Relaxed structures from a DFT study of Ir (Fm-3m); in compression along [110]

They can include metastable forms, forms that only their symmetry keeps from distorting, and reference structures, such as a clean host or a free molecule. Many lattices were held, and may come from another functional.

The crystal (Ir), relaxed in r2SCAN with its compressive strain held at 0.8% and its other strains free:
{"group": "Immm", "cell": {"a": 2.696, "b": 2.72, "c": 3.854}, "sites": [["Ir", "2a", 0, 0, 0]]}

The crystal (Ir), relaxed in r2SCAN with its compressive strain held at 2% and its other strains free:
{"group": "Immm", "cell": {"a": 2.663, "b": 2.723, "c": 3.871}, "sites": [["Ir", "2a", 0, 0, 0]]}

The crystal (Ir), relaxed in r2SCAN with its compressive strain held at 4% and its other strains free:
{"group": "Immm", "cell": {"a": 2.609, "b": 2.73, "c": 3.898}, "sites": [["Ir", "2a", 0, 0, 0]]}

The crystal (Ir), relaxed in r2SCAN with its compressive strain held at 6% and its other strains free:
{"group": "Immm", "cell": {"a": 2.555, "b": 2.737, "c": 3.927}, "sites": [["Ir", "2a", 0, 0, 0]]}

The crystal (Ir), relaxed in r2SCAN with its compressive strain held at 8% and its other strains free:
{"group": "Immm", "cell": {"a": 2.5, "b": 2.743, "c": 3.962}, "sites": [["Ir", "2a", 0, 0, 0]]}

The crystal (Ir), relaxed in r2SCAN with its compressive strain held at 10% and its other strains free:
{"group": "Immm", "cell": {"a": 2.446, "b": 2.748, "c": 4.004}, "sites": [["Ir", "2a", 0, 0, 0]]}

The crystal (Ir), relaxed in r2SCAN with its compressive strain held at 12% and its other strains free:
{"group": "Immm", "cell": {"a": 2.392, "b": 2.754, "c": 4.052}, "sites": [["Ir", "2a", 0, 0, 0]]}

The crystal (Ir), relaxed in r2SCAN with its compressive strain held at 14% and its other strains free:
{"group": "Immm", "cell": {"a": 2.337, "b": 2.76, "c": 4.117}, "sites": [["Ir", "2a", 0, 0, 0]]}

The crystal (Ir), relaxed in r2SCAN with its compressive strain held at 16% and its other strains free:
{"group": "Immm", "cell": {"a": 2.283, "b": 2.763, "c": 4.219}, "sites": [["Ir", "2a", 0, 0, 0]]}

The crystal (Ir), relaxed in r2SCAN with its compressive strain held at 18% and its other strains free:
{"group": "Immm", "cell": {"a": 2.229, "b": 2.77, "c": 4.428}, "sites": [["Ir", "2a", 0, 0, 0]]}

The crystal (Ir), relaxed in r2SCAN with its compressive strain held at 20% and its other strains free:
{"group": "Immm", "cell": {"a": 2.174, "b": 2.786, "c": 4.694}, "sites": [["Ir", "2a", 0, 0, 0]]}

The crystal (Ir), relaxed in r2SCAN with its compressive strain held at 22% and its other strains free:
{"group": "Immm", "cell": {"a": 2.12, "b": 2.8, "c": 4.845}, "sites": [["Ir", "2a", 0, 0, 0]]}

The crystal (Ir), relaxed in r2SCAN with its compressive strain held at 19% and its other strains free:
{"group": "Immm", "cell": {"a": 2.201, "b": 2.785, "c": 4.607}, "sites": [["Ir", "2a", 0, 0, 0]]}

The crystal (Ir), relaxed in r2SCAN with its compressive strain held at 18.5% and its other strains free:
{"group": "Immm", "cell": {"a": 2.215, "b": 2.777, "c": 4.548}, "sites": [["Ir", "2a", 0, 0, 0]]}

The crystal (Ir), relaxed in r2SCAN with its compressive strain held at 17.44% and its other strains free:
{"group": "Immm", "cell": {"a": 2.244, "b": 2.761, "c": 4.36}, "sites": [["Ir", "2a", 0, 0, 0]]}

The crystal (Ir), relaxed in PBEsol with its compressive strain held at 0.8% and its other strains free:
{"group": "Immm", "cell": {"a": 2.686, "b": 2.71, "c": 3.841}, "sites": [["Ir", "2a", 0, 0, 0]]}

The crystal (Ir), relaxed in PBEsol with its compressive strain held at 2% and its other strains free:
{"group": "Immm", "cell": {"a": 2.654, "b": 2.714, "c": 3.857}, "sites": [["Ir", "2a", 0, 0, 0]]}

The crystal (Ir), relaxed in PBEsol with its compressive strain held at 4% and its other strains free:
{"group": "Immm", "cell": {"a": 2.6, "b": 2.72, "c": 3.885}, "sites": [["Ir", "2a", 0, 0, 0]]}

The crystal (Ir), relaxed in PBEsol with its compressive strain held at 6% and its other strains free:
{"group": "Immm", "cell": {"a": 2.546, "b": 2.726, "c": 3.915}, "sites": [["Ir", "2a", 0, 0, 0]]}

The crystal (Ir), relaxed in PBEsol with its compressive strain held at 8% and its other strains free:
{"group": "Immm", "cell": {"a": 2.491, "b": 2.732, "c": 3.95}, "sites": [["Ir", "2a", 0, 0, 0]]}

The crystal (Ir), relaxed in PBEsol with its compressive strain held at 10% and its other strains free:
{"group": "Immm", "cell": {"a": 2.437, "b": 2.736, "c": 3.992}, "sites": [["Ir", "2a", 0, 0, 0]]}

The crystal (Ir), relaxed in PBEsol with its compressive strain held at 12% and its other strains free:
{"group": "Immm", "cell": {"a": 2.383, "b": 2.742, "c": 4.041}, "sites": [["Ir", "2a", 0, 0, 0]]}

The crystal (Ir), relaxed in PBEsol with its compressive strain held at 14% and its other strains free:
{"group": "Immm", "cell": {"a": 2.329, "b": 2.744, "c": 4.112}, "sites": [["Ir", "2a", 0, 0, 0]]}

The crystal (Ir), relaxed in PBEsol with its compressive strain held at 16% and its other strains free:
{"group": "Immm", "cell": {"a": 2.275, "b": 2.745, "c": 4.211}, "sites": [["Ir", "2a", 0, 0, 0]]}

The crystal (Ir), relaxed in PBEsol with its compressive strain held at 18% and its other strains free:
{"group": "Immm", "cell": {"a": 2.221, "b": 2.751, "c": 4.354}, "sites": [["Ir", "2a", 0, 0, 0]]}

The crystal (Ir), relaxed in PBEsol with its compressive strain held at 20% and its other strains free:
{"group": "Immm", "cell": {"a": 2.166, "b": 2.759, "c": 4.643}, "sites": [["Ir", "2a", 0, 0, 0]]}

The crystal (Ir), relaxed in PBEsol with its compressive strain held at 22% and its other strains free:
{"group": "Immm", "cell": {"a": 2.112, "b": 2.777, "c": 4.719}, "sites": [["Ir", "2a", 0, 0, 0]]}

The crystal (Ir), relaxed in PBEsol with its compressive strain held at 21% and its other strains free:
{"group": "Immm", "cell": {"a": 2.139, "b": 2.779, "c": 4.675}, "sites": [["Ir", "2a", 0, 0, 0]]}

The crystal (Ir), relaxed in PBEsol with its compressive strain held at 19% and its other strains free:
{"group": "Immm", "cell": {"a": 2.193, "b": 2.758, "c": 4.534}, "sites": [["Ir", "2a", 0, 0, 0]]}

The crystal (Ir), relaxed in PBEsol with its compressive strain held at 18.5% and its other strains free:
{"group": "Immm", "cell": {"a": 2.207, "b": 2.754, "c": 4.483}, "sites": [["Ir", "2a", 0, 0, 0]]}

The crystal (Ir), relaxed in PBEsol with its compressive strain held at 18% and its other strains free:
{"group": "Immm", "cell": {"a": 2.221, "b": 2.747, "c": 4.406}, "sites": [["Ir", "2a", 0, 0, 0]]}

The crystal (Ir), relaxed in PBEsol with its compressive strain held at 17.37% and its other strains free:
{"group": "Immm", "cell": {"a": 2.238, "b": 2.746, "c": 4.326}, "sites": [["Ir", "2a", 0, 0, 0]]}

The crystal (Ir), relaxed in RPBE with its compressive strain held at 0.8% and its other strains free:
{"group": "Immm", "cell": {"a": 2.725, "b": 2.75, "c": 3.896}, "sites": [["Ir", "2a", 0, 0, 0]]}

The crystal (Ir), relaxed in RPBE with its compressive strain held at 2% and its other strains free:
{"group": "Immm", "cell": {"a": 2.692, "b": 2.753, "c": 3.913}, "sites": [["Ir", "2a", 0, 0, 0]]}

The crystal (Ir), relaxed in RPBE with its compressive strain held at 4% and its other strains free:
{"group": "Immm", "cell": {"a": 2.638, "b": 2.759, "c": 3.94}, "sites": [["Ir", "2a", 0, 0, 0]]}

The crystal (Ir), relaxed in RPBE with its compressive strain held at 6% and its other strains free:
{"group": "Immm", "cell": {"a": 2.583, "b": 2.766, "c": 3.969}, "sites": [["Ir", "2a", 0, 0, 0]]}

The crystal (Ir), relaxed in RPBE with its compressive strain held at 8% and its other strains free:
{"group": "Immm", "cell": {"a": 2.528, "b": 2.773, "c": 4.003}, "sites": [["Ir", "2a", 0, 0, 0]]}

The crystal (Ir), relaxed in RPBE with its compressive strain held at 10% and its other strains free:
{"group": "Immm", "cell": {"a": 2.473, "b": 2.778, "c": 4.045}, "sites": [["Ir", "2a", 0, 0, 0]]}

The crystal (Ir), relaxed in RPBE with its compressive strain held at 12% and its other strains free:
{"group": "Immm", "cell": {"a": 2.418, "b": 2.784, "c": 4.095}, "sites": [["Ir", "2a", 0, 0, 0]]}

The crystal (Ir), relaxed in RPBE with its compressive strain held at 14% and its other strains free:
{"group": "Immm", "cell": {"a": 2.363, "b": 2.789, "c": 4.165}, "sites": [["Ir", "2a", 0, 0, 0]]}

The crystal (Ir), relaxed in RPBE with its compressive strain held at 16% and its other strains free:
{"group": "Immm", "cell": {"a": 2.308, "b": 2.791, "c": 4.268}, "sites": [["Ir", "2a", 0, 0, 0]]}

The crystal (Ir), relaxed in RPBE with its compressive strain held at 18% and its other strains free:
{"group": "Immm", "cell": {"a": 2.253, "b": 2.801, "c": 4.474}, "sites": [["Ir", "2a", 0, 0, 0]]}

The crystal (Ir), relaxed in RPBE with its compressive strain held at 20% and its other strains free:
{"group": "Immm", "cell": {"a": 2.198, "b": 2.817, "c": 4.735}, "sites": [["Ir", "2a", 0, 0, 0]]}

The crystal (Ir), relaxed in RPBE with its compressive strain held at 22% and its other strains free:
{"group": "Immm", "cell": {"a": 2.143, "b": 2.829, "c": 4.882}, "sites": [["Ir", "2a", 0, 0, 0]]}

The crystal (Ir), relaxed in RPBE with its compressive strain held at 21% and its other strains free:
{"group": "Immm", "cell": {"a": 2.17, "b": 2.827, "c": 4.778}, "sites": [["Ir", "2a", 0, 0, 0]]}

The crystal (Ir), relaxed in RPBE with its compressive strain held at 24% and its other strains free:
{"group": "Immm", "cell": {"a": 2.088, "b": 2.833, "c": 5.047}, "sites": [["Ir", "2a", 0, 0, 0]]}

The crystal (Ir), relaxed in RPBE with its compressive strain held at 26% and its other strains free:
{"group": "Immm", "cell": {"a": 2.033, "b": 2.833, "c": 5.235}, "sites": [["Ir", "2a", 0, 0, 0]]}

The crystal (Ir), relaxed in RPBE with its compressive strain held at 28% and its other strains free:
{"group": "Immm", "cell": {"a": 1.978, "b": 2.81, "c": 5.373}, "sites": [["Ir", "2a", 0, 0, 0]]}

The crystal (Ir), relaxed in RPBE with its compressive strain held at 30% and its other strains free:
{"group": "Immm", "cell": {"a": 1.923, "b": 2.839, "c": 5.679}, "sites": [["Ir", "2a", 0, 0, 0]]}

The crystal (Ir), relaxed in RPBE with its compressive strain held at 19% and its other strains free:
{"group": "Immm", "cell": {"a": 2.225, "b": 2.81, "c": 4.628}, "sites": [["Ir", "2a", 0, 0, 0]]}

The crystal (Ir), relaxed in RPBE with its compressive strain held at 17.5% and its other strains free:
{"group": "Immm", "cell": {"a": 2.267, "b": 2.791, "c": 4.412}, "sites": [["Ir", "2a", 0, 0, 0]]}
